Relaxed structures: C2/m CuAl(001) on Fm-3m LaH2(111)

5 cells of CuAl(001) on 9 of LaH2(111), with [150] along [10-1]; the film is strained by +2.2% and +0.5% in the plane and −0.7% along its normal. The learned potential PET-MAD placed the film on the substrate, for up to three pairs of terminations. DFT then relaxed up to 6 Å on each side of the interface, with the rest of the substrate held and the rest of the film rigid, and the same atoms of each slab alone.

The strained slab of C2/m CuAl(001) alone (75 Al and 75 Cu atoms), relaxed in r2SCAN+rVV10:
150
Lattice="11.9871 0 0 -5.9935 10.3811 0 0 0 28.8" pbc="T T F"
Al 7.908 0.592 6.866
Cu 5.416 0.753 6.87
Al -0.483 2.668 6.867
Cu 9.012 2.829 6.87
Al 3.113 4.745 6.866
Cu 0.621 4.905 6.87
Al 6.709 6.821 6.867
Cu 4.217 6.981 6.87
Al -1.682 8.897 6.867
Cu -4.174 9.058 6.869
Al 2.941 0.89 7.056
Al 6.537 2.966 7.055
Al -1.854 5.042 7.056
Al 1.742 7.118 7.055
Al 5.338 9.195 7.055
Cu 0.704 0.613 8.016
Cu 10.114 0.922 7.968
Cu 4.3 2.689 8.016
Cu 1.723 2.998 7.967
Cu 7.896 4.765 8.016
Cu 5.319 5.074 7.966
Cu -0.495 6.841 8.016
Cu -3.073 7.151 7.969
Cu 3.101 8.917 8.016
Cu 0.524 9.227 7.966
Al 5.352 0.866 9.335
Al 8.948 2.942 9.335
Al 0.558 5.018 9.335
Al 4.154 7.095 9.335
Al -4.237 9.171 9.335
Al 8.168 0.138 9.556
Al -0.223 2.214 9.556
Al 3.373 4.29 9.556
Al 6.969 6.366 9.556
Al -1.421 8.443 9.556
Al 2.563 1.532 9.8
Al 6.159 3.608 9.8
Al -2.232 5.684 9.801
Al 1.364 7.761 9.8
Al 4.96 9.837 9.8
Cu 7.22 1.778 11.024
Cu -1.171 3.854 11.024
Cu 2.425 5.93 11.023
Cu 6.021 8.007 11.024
Cu -2.37 10.083 11.024
Cu 9.831 1.41 11.053
Cu 1.44 3.486 11.053
Cu 5.036 5.562 11.053
Cu -3.354 7.639 11.053
Cu 0.242 9.715 11.053
Al 5.06 1.37 12.301
Cu 2.541 1.581 12.331
Al 8.656 3.446 12.301
Cu 6.137 3.657 12.331
Al 0.265 5.522 12.301
Cu -2.254 5.733 12.331
Al 3.861 7.599 12.301
Cu 1.342 7.809 12.331
Al -4.53 9.675 12.301
Cu 4.938 9.886 12.331
Al 0.02 1.793 12.361
Al 3.616 3.87 12.361
Al 7.212 5.946 12.361
Al -1.179 8.022 12.361
Al 2.417 10.098 12.361
Cu 7.238 1.758 13.604
Cu -1.153 3.834 13.604
Cu 2.443 5.91 13.604
Cu 6.039 7.987 13.604
Cu -2.352 10.063 13.604
Cu 9.85 1.366 13.659
Cu 1.459 3.442 13.659
Cu 5.055 5.518 13.659
Cu -3.336 7.594 13.659
Cu 0.261 9.671 13.659
Al 2.516 1.641 14.91
Al 6.112 3.717 14.91
Al -2.279 5.794 14.91
Al 1.317 7.87 14.91
Al 4.914 9.946 14.91
Al 5.317 0.922 15.115
Al 8.914 2.999 15.115
Al 0.523 5.075 15.115
Al 4.119 7.151 15.115
Al -4.272 9.227 15.115
Al 8.119 0.202 15.322
Al -0.272 2.279 15.322
Al 3.324 4.355 15.322
Al 6.92 6.431 15.322
Al -1.471 8.507 15.322
Cu 3.399 0.086 16.626
Cu 0.786 0.478 16.571
Cu 6.995 2.162 16.626
Cu 4.382 2.554 16.571
Cu -1.396 4.238 16.626
Cu 7.978 4.63 16.571
Cu 2.2 6.314 16.626
Cu -0.413 6.706 16.571
Cu 5.796 8.391 16.626
Cu 3.183 8.783 16.571
Al 10.607 0.07 17.887
Cu 8.093 0.267 17.891
Al 5.583 0.462 17.931
Al 2.216 2.146 17.887
Cu -0.298 2.343 17.891
Al 9.18 2.538 17.931
Al 5.812 4.223 17.887
Cu 3.298 4.419 17.891
Al 0.789 4.614 17.931
Al -2.579 6.299 17.887
Cu 6.894 6.495 17.891
Al 4.385 6.691 17.931
Al 1.017 8.375 17.887
Cu -1.497 8.572 17.891
Al -4.006 8.767 17.931
Cu 3.395 0.101 19.116
Cu 0.789 0.46 19.147
Cu 6.991 2.178 19.116
Cu 4.385 2.536 19.147
Cu -1.4 4.254 19.116
Cu 7.981 4.612 19.147
Cu 2.196 6.33 19.116
Cu -0.41 6.689 19.147
Cu 5.792 8.406 19.116
Cu 3.186 8.765 19.147
Al 8.005 0.407 20.474
Al -0.386 2.483 20.474
Al 3.21 4.56 20.474
Al 6.806 6.636 20.474
Al -1.585 8.712 20.474
Al 5.284 0.971 20.85
Al 2.596 1.478 20.848
Al 8.88 3.047 20.85
Al 6.192 3.555 20.848
Al 0.489 5.123 20.85
Al -2.199 5.631 20.848
Al 4.085 7.199 20.85
Al 1.397 7.707 20.848
Al -4.306 9.276 20.85
Al 4.993 9.783 20.848
Cu 0.556 0.859 21.936
Cu 9.948 1.198 21.889
Cu 4.152 2.935 21.936
Cu 1.557 3.274 21.889
Cu 7.748 5.011 21.936
Cu 5.153 5.35 21.889
Cu -0.643 7.087 21.936
Cu -3.238 7.426 21.889
Cu 2.953 9.163 21.936
Cu 0.358 9.502 21.889
